Relaxed surfaces of MnHfN2 (Pna21)

Miller indices refer to the conventional cell with roughly a = 6.0 Å, b = 6.9 Å, c = 5.3 Å. A slab's termination, or an adsorbate's site, needn't be the most stable one. Unless it was free, the lattice is the bulk crystal's, which may come from another functional.

A (210) slab (32 Hf, 32 Mn and 64 N atoms), relaxed in r2SCAN:
128
Lattice="5.3684 0 0 0 29.8377 0 0 0 26.2724" pbc="T T F"
Hf 2.692 0.221 7.57
N 4.677 0.391 7.68
Hf 0.017 2.234 7.833
N 2.013 2.052 7.902
Hf 2.676 21.041 8.081
Hf 2.733 6.019 8.159
N 4.647 21.049 8.223
N 4.713 6.056 8.353
N 2.12 7.856 8.506
N 2.078 22.855 8.502
Mn 0.127 7.873 8.7
Mn 0.072 22.824 8.695
N 4.686 12.023 9.081
N 4.728 27.016 9.075
Mn 5.358 28.877 9.148
Mn 2.799 12.206 9.239
Mn 2.834 27.105 9.233
N 2.089 28.982 9.151
N 2.004 13.935 9.253
Mn 0.102 13.753 9.357
N 4.806 2.977 9.607
N 2.067 19.907 9.626
Mn 2.713 2.954 9.66
N 4.622 17.973 9.691
N 2.107 4.957 9.756
Hf 5.326 19.824 9.754
Hf 0.038 4.925 9.89
Mn 2.741 18.032 9.87
Hf 2.76 8.808 10.205
Hf 2.721 23.78 10.209
N 4.81 8.884 10.283
N 4.77 23.851 10.273
Hf 0.071 10.85 10.513
N 2.153 10.754 10.47
N 2.11 25.721 10.492
Hf 0.034 25.822 10.506
Hf 2.75 14.793 10.905
N 4.828 14.772 11.004
Hf 2.726 29.741 10.983
Mn 0.025 16.785 11.077
N 4.774 29.712 11.07
N 2.09 16.729 11.2
Mn 0.033 1.841 11.262
N 2.119 1.826 11.293
N 4.804 20.643 11.581
Mn 2.715 20.687 11.581
N 4.807 5.719 11.674
Mn 2.721 5.765 11.654
N 2.134 22.671 11.829
Mn 0.086 7.691 11.898
N 2.168 7.755 11.861
Mn 0.044 22.61 11.853
Mn 2.784 11.655 12.332
N 4.886 11.664 12.336
Mn 2.744 26.575 12.349
N 4.83 26.595 12.345
N 2.153 13.663 12.542
Hf 0.089 13.621 12.602
Hf 0.04 28.539 12.63
N 2.107 28.579 12.555
Hf 2.734 17.513 12.988
N 4.783 17.572 13.031
Hf 2.722 2.624 13.086
N 4.788 2.677 13.107
N 2.099 4.565 13.247
Hf 0.038 19.514 13.191
N 2.104 19.461 13.17
Hf 0.05 4.625 13.29
Hf 2.725 23.436 13.647
Hf 2.773 8.516 13.676
N 4.837 8.474 13.736
N 4.791 23.396 13.721
Mn 0.1 10.482 13.946
N 2.202 10.473 13.943
Mn 0.06 25.4 13.927
N 2.146 25.379 13.931
Mn 2.77 14.446 14.381
N 4.852 14.383 14.417
N 4.818 29.304 14.448
Mn 2.729 29.365 14.424
Mn 0.037 16.373 14.625
N 2.123 16.419 14.604
Mn 0.031 1.45 14.696
N 2.12 1.494 14.696
Mn 2.717 20.296 15.015
N 4.803 20.311 14.984
N 4.775 5.408 15.078
Mn 2.709 5.352 15.2
N 2.089 22.263 15.207
N 2.143 7.366 15.274
Hf 0.042 22.234 15.294
Hf 0.066 7.344 15.374
Hf 2.755 11.288 15.765
N 4.837 11.384 15.808
Hf 2.719 26.152 15.77
N 4.794 26.254 15.784
N 2.125 13.253 15.995
N 2.087 28.123 16.004
Hf 0.075 13.329 16.073
Hf 0.038 28.195 16.068
Mn 0.057 4.106 16.408
Hf 2.722 17.213 16.389
Hf 2.643 2.313 16.524
N 4.791 17.181 16.522
N 1.938 4.164 16.587
Mn 0.029 19.184 16.618
N 4.752 2.23 16.651
N 2.121 19.161 16.671
Mn 2.786 8.385 16.921
N 4.689 8.203 17.025
Mn 0.114 9.932 17.039
Mn 0.151 24.871 17.044
N 4.773 22.993 17.126
Mn 2.673 23.097 17.129
N 2.002 10.113 17.197
N 2.046 24.96 17.203
Mn 2.811 14.265 17.578
Mn 2.757 29.15 17.582
N 4.804 14.282 17.773
N 4.762 29.119 17.775
N 2.028 16.082 17.925
N 1.964 1.087 18.054
Hf 0.048 16.119 18.12
Hf 5.361 1.095 18.195
Hf 2.701 19.904 18.445
N 4.697 20.086 18.376
N 1.992 21.747 18.598
Hf 0.008 21.917 18.707
